Relaxed structures: In0.1875Al0.4375Ga0.375As/In0.3125Ga0.6875As on In0.375Al0.625As(001)

Each layer is strained to the substrate's lattice, and an alloy is one quasirandom cell.

Bulk In0.1875Al0.4375Ga0.375As, strained in its (001) plane (7 Al, 16 As, 6 Ga and 3 In atoms), relaxed in r2SCAN+rVV10:
32
Lattice="8.235 0 0 0 8.235 0 0 0 11.31" pbc="T T T"
In 0 4.119 0.706
Al 4.116 4.119 0.707
In 0 8.234 0.708
Al 4.116 8.233 0.717
As 2.15 -0.001 2.203
As 6.082 0 2.205
As 2.163 4.116 2.177
As 6.069 4.116 2.178
Ga 2.107 2.075 3.565
Al 6.135 2.077 3.559
Ga 2.103 6.158 3.562
Ga 6.13 6.158 3.561
As 0.002 2.151 4.868
As -0.001 6.089 4.871
As 4.123 2.057 4.995
As 4.117 6.176 4.997
Al 4.116 0 6.369
In 8.234 0.002 6.364
Ga 0.002 4.12 6.351
Ga 4.117 4.118 6.362
As 2.164 0.003 7.833
As 6.066 0 7.837
As 2.072 4.116 7.753
As 6.164 4.117 7.754
Al 2.105 2.073 9.169
Al 6.128 2.073 9.164
Ga 2.108 6.16 9.16
Al 6.13 6.161 9.159
As 8.233 2.06 10.425
As 0 6.175 10.428
As 4.117 2.07 10.628
As 4.12 6.165 10.627

A superlattice of the two layers (10 Al, 48 As, 24 Ga and 14 In atoms), relaxed in r2SCAN:
96
Lattice="8.235 0 0 0 8.235 0 0 0 34.2411" pbc="T T T"
In 0.022 8.211 0.732
In 0.024 4.138 0.779
Al 4.094 4.133 0.754
Al 4.094 8.217 0.79
As 6.093 0 2.224
As 6.064 4.116 2.201
As 2.172 4.135 2.25
As 2.141 8.216 2.27
Ga 2.107 2.073 3.602
Al 6.136 2.075 3.579
Ga 2.104 6.16 3.632
Ga 6.13 6.159 3.584
As 8.232 2.152 4.89
As 8.225 6.088 4.906
As 4.128 2.056 5.018
As 4.129 6.178 5.035
Al 4.121 0.003 6.39
In 8.229 0.005 6.384
Ga 4.122 4.115 6.385
Ga 8.233 4.117 6.369
As 2.165 0.003 7.839
As 2.07 4.115 7.762
As 6.168 4.115 7.77
As 6.066 0.001 7.852
Al 2.104 2.072 9.169
Al 6.132 2.073 9.164
Ga 2.107 6.161 9.162
Al 6.134 6.16 9.162
As 8.232 2.047 10.418
As -0.001 6.186 10.429
As 4.121 2.076 10.61
As 4.123 6.159 10.616
Al 4.121 0.002 11.984
In 8.229 0.002 12.031
Al 4.121 4.115 12.005
In 8.228 4.113 11.987
As 2.152 4.106 13.445
As 2.18 0.008 13.475
As 6.049 0.005 13.501
As 6.077 4.112 13.471
Ga 2.117 2.075 14.843
Ga 2.111 6.158 14.8
Ga 6.118 6.159 14.846
Al 6.125 2.076 14.856
As 0.008 2.057 16.117
As 0.02 6.172 16.087
As 4.115 2.155 16.294
As 4.086 6.088 16.263
In 0.031 4.13 17.697
In 0.037 8.217 17.692
Ga 4.085 4.138 17.754
In 4.085 8.225 17.756
As 6.096 4.207 19.151
As 6.197 8.146 19.239
As 2.135 4.114 19.27
As 2.043 0.005 19.359
Ga 6.168 6.158 20.626
Ga 2.07 2.074 20.7
In 6.169 2.08 20.663
Ga 2.067 6.16 20.677
As 4.141 6.173 22.034
As 8.211 6.157 22.022
As 0.084 2.068 22.141
As 4.036 2.057 22.156
Ga 8.231 4.148 23.451
Ga 4.121 4.151 23.451
Ga 4.121 8.196 23.455
Ga 8.231 8.195 23.453
As 6.178 4.117 24.834
As 2.057 4.22 24.775
As 2.068 8.132 24.8
As 6.164 0.001 24.859
In 2.071 2.074 26.249
Ga 6.163 2.077 26.246
Ga 2.067 6.16 26.229
Ga 6.168 6.16 26.23
As 4.105 6.089 27.613
As 0.011 6.172 27.564
As 8.134 2.058 27.683
As 4.215 2.16 27.736
In 4.118 8.202 29.145
In 0.004 4.156 29.21
Ga 4.122 4.167 29.152
In 0.004 8.192 29.205
As 6.055 4.238 30.641
As 2.184 4.122 30.682
As 6.15 8.122 30.731
As 2.091 0.004 30.769
Ga 2.126 2.077 32.107
In 6.114 2.083 32.112
Ga 2.117 6.164 32.101
Ga 6.112 6.159 32.145
As 0.007 6.149 33.383
As 0.102 2.082 33.457
As 4.101 6.181 33.604
As 4.019 2.052 33.68
